Relaxed point defects in Hf2LuTa4N8 (P2/m)

Each is one defect in a periodic cell, named by the atoms that it adds and removes. Nearby atoms may have rearranged, and its site needn't be the most stable one. Unless it was free, the lattice is the bulk crystal's, which may come from another functional.

One interstitial He atom (HeHf12Lu6N48Ta24), relaxed in r2SCAN with the lattice free:
91
Lattice="-10.6473 0 0.0117 5.3236 -9.28 -0.0058 5.2183 0 10.6129" pbc="T T T"
Hf -0.006 -9.279 0.002
Hf -5.331 -3.097 0.007
N -0.911 -7.737 1.31
N 4.408 -7.733 1.305
N -6.234 -4.639 1.316
N -0.916 -4.643 1.311
N -6.203 -1.548 1.335
N -0.917 -1.548 1.311
N -3.724 -9.274 1.468
N -3.714 -6.189 1.459
N 1.609 -6.187 1.453
N -3.708 -3.096 1.46
N 1.6 -3.102 1.461
N -3.707 0.001 1.459
Ta -1.893 -6.189 2.562
Ta 3.43 -6.187 2.556
Ta -7.213 -3.096 2.572
Ta -1.893 -3.095 2.564
Ta 0.823 -1.548 2.649
Ta -7.213 0 2.572
Ta -1.893 -0.001 2.564
Ta -4.502 -7.733 2.657
Ta 0.824 -7.734 2.653
Ta -4.5 -4.642 2.658
Ta 0.822 -4.643 2.651
Ta -4.495 -1.548 2.663
N -1.016 -7.734 3.93
N 4.308 -7.733 3.924
N -1.016 -4.643 3.93
N 4.307 -4.642 3.924
N -6.338 -1.548 3.94
N -1.015 -1.548 3.931
N -3.584 -6.188 4.007
N 1.74 -6.188 4.001
N -3.582 -3.096 4.009
N 1.74 -3.095 4.003
N -3.582 0 4.008
N 1.74 -0.001 4.004
Hf -2.74 -7.734 5.311
Hf 2.584 -7.734 5.305
Lu -0.078 -6.189 5.308
Lu 5.246 -6.187 5.302
Hf -2.74 -4.642 5.311
Hf 2.584 -4.642 5.305
Lu -5.401 -3.095 5.314
Lu -0.078 -3.095 5.308
Hf -2.74 -1.548 5.311
Hf 2.584 -1.548 5.305
Lu -5.401 -0.001 5.314
Lu -0.078 -0.001 5.308
N -1.895 -6.188 6.614
N 3.428 -6.188 6.608
N -1.895 -3.095 6.612
N 3.427 -3.096 6.607
N -7.22 0 6.619
N -1.895 -0.001 6.612
N 0.861 -7.734 6.686
N 6.184 -7.733 6.68
N -4.463 -4.642 6.692
N 0.861 -4.643 6.685
N -4.465 -1.548 6.687
N 0.859 -1.548 6.685
Ta -0.979 -7.734 7.963
Ta 4.346 -7.733 7.959
Ta 7.061 -6.187 8.048
Ta -0.977 -4.643 7.965
Ta 4.344 -4.642 7.957
Ta -0.978 -1.548 7.967
Ta 4.339 -1.548 7.953
Ta 1.738 -6.189 8.054
Ta -3.59 -3.096 8.055
Ta 1.738 -3.095 8.052
Ta -3.59 0 8.055
Ta 1.738 -0.001 8.051
N 3.569 -9.274 9.148
N -1.765 -6.187 9.163
N 3.559 -6.189 9.157
N -1.755 -3.102 9.154
N 3.552 -3.096 9.156
N 3.552 0.001 9.156
N 0.755 -7.737 9.305
N 6.084 -7.733 9.299
N 0.761 -4.643 9.305
N 6.078 -4.639 9.299
N -4.599 -1.548 9.292
N 0.762 -1.548 9.304
Hf 10.498 -9.279 10.602
Hf -0.13 -6.188 10.617
Hf 5.193 -6.188 10.612
Hf 5.175 -3.097 10.608
He -2.792 -1.55 10.62
